Relaxed structures: Fm-3m Ag(100) on P63/mmc CuAlO2(10-10)

4 cells of Ag(100) on 1 of CuAlO2(10-10), with [011] along [1-210]; the film is strained by −1.8% and −2.2% in the plane and +2.8% along its normal. The learned potential PET-MAD placed the film on the substrate, for up to three pairs of terminations. DFT then relaxed up to 6 Å on each side of the interface, with the rest of the substrate held and the rest of the film rigid, and the same atoms of each slab alone.

The interface (Ag24Al16Cu16O32), relaxed in r2SCAN+rVV10:
88
Lattice="2.8335 0 0 0 11.297 0 0 0 44.8" pbc="T T F"
O 0 0.961 6.635
Cu 0 2.819 6.605
O 2.831 4.678 6.636
Al 1.416 0.203 7.453
Al 1.415 5.437 7.452
O 2.831 6.596 8.162
O 2.833 10.343 8.165
Cu 2.831 8.469 8.262
O 1.417 0.965 9.14
Cu 1.416 2.822 9.138
O 1.416 4.679 9.141
Al 2.833 5.67 9.898
Al 2.833 11.273 9.899
O 1.416 6.624 10.712
Cu 1.418 8.472 10.704
O 1.417 10.319 10.713
O 0 0.956 11.544
Cu 0.001 2.824 11.541
O 2.833 4.691 11.544
Al 1.417 0 12.361
Al 1.417 5.649 12.361
O 0 6.611 13.179
Cu 0 8.473 13.179
O 0 10.334 13.179
O 1.417 0.963 13.997
Cu 1.417 2.824 13.997
O 1.417 4.686 13.997
Al 0 0 14.815
Al 0 5.649 14.815
O 1.417 6.611 15.633
Cu 1.417 8.473 15.633
O 1.417 10.334 15.633
O 0 0.963 16.451
Cu 0 2.824 16.451
O 0 4.686 16.451
Al 1.417 0 17.269
Al 1.417 5.649 17.269
O 0 6.611 18.087
Cu 0 8.473 18.087
O 0 10.334 18.087
O 1.417 0.963 18.905
Cu 1.417 2.824 18.905
O 1.417 4.686 18.905
Al 0 0 19.723
Al 0 5.649 19.723
O 1.417 6.607 20.54
Cu 1.417 8.473 20.543
O 1.417 10.339 20.54
O 0 0.975 21.369
Cu 0 2.825 21.38
O 0 4.675 21.37
Al 1.417 0.022 22.179
Al 1.417 5.629 22.179
O 0.001 6.613 22.951
Cu 0.001 8.475 22.955
O 0.001 10.336 22.952
O 1.417 0.962 23.895
Cu 1.417 2.827 23.864
O 1.417 4.692 23.896
Al 0.001 5.792 24.617
Al 0.001 11.16 24.616
O 1.418 6.613 25.399
O 1.418 10.339 25.398
Cu 1.417 8.476 25.458
Ag 1.438 1.465 27.703
Ag 1.435 4.236 27.706
Ag 1.439 7.078 27.849
Ag 1.438 9.921 27.845
Ag 0.021 0.052 29.838
Ag 0.02 2.851 29.82
Ag 0.021 5.651 29.841
Ag 0.022 8.501 29.865
Ag 1.438 1.441 31.934
Ag 1.438 4.262 31.935
Ag 1.438 7.087 31.943
Ag 1.438 9.915 31.943
Ag 0.021 0.028 34.019
Ag 0.021 2.852 34.019
Ag 0.021 5.676 34.019
Ag 0.021 8.501 34.019
Ag 1.435 1.436 36.123
Ag 1.435 4.26 36.123
Ag 1.435 7.085 36.123
Ag 1.435 9.909 36.123
Ag 0.018 0.025 38.191
Ag 0.018 2.85 38.191
Ag 0.018 5.674 38.191
Ag 0.018 8.498 38.191

The strained slab of Fm-3m Ag(100) alone (Ag24), relaxed in r2SCAN+rVV10:
24
Lattice="2.8335 0 0 0 11.297 0 0 0 24" pbc="T T F"
Ag 1.441 1.445 6.78
Ag 1.441 4.269 6.78
Ag 1.441 7.093 6.78
Ag 1.441 9.918 6.78
Ag 0.025 0.032 8.848
Ag 0.025 2.856 8.848
Ag 0.025 5.68 8.848
Ag 0.025 8.505 8.848
Ag 1.443 1.444 10.952
Ag 1.443 4.269 10.952
Ag 1.443 7.093 10.952
Ag 1.443 9.917 10.952
Ag 0.026 0.033 13.048
Ag 0.026 2.857 13.048
Ag 0.026 5.681 13.048
Ag 0.026 8.505 13.048
Ag 1.44 1.441 15.152
Ag 1.44 4.265 15.152
Ag 1.44 7.089 15.152
Ag 1.44 9.914 15.152
Ag 0.023 0.03 17.22
Ag 0.023 2.854 17.22
Ag 0.023 5.679 17.22
Ag 0.023 8.503 17.22
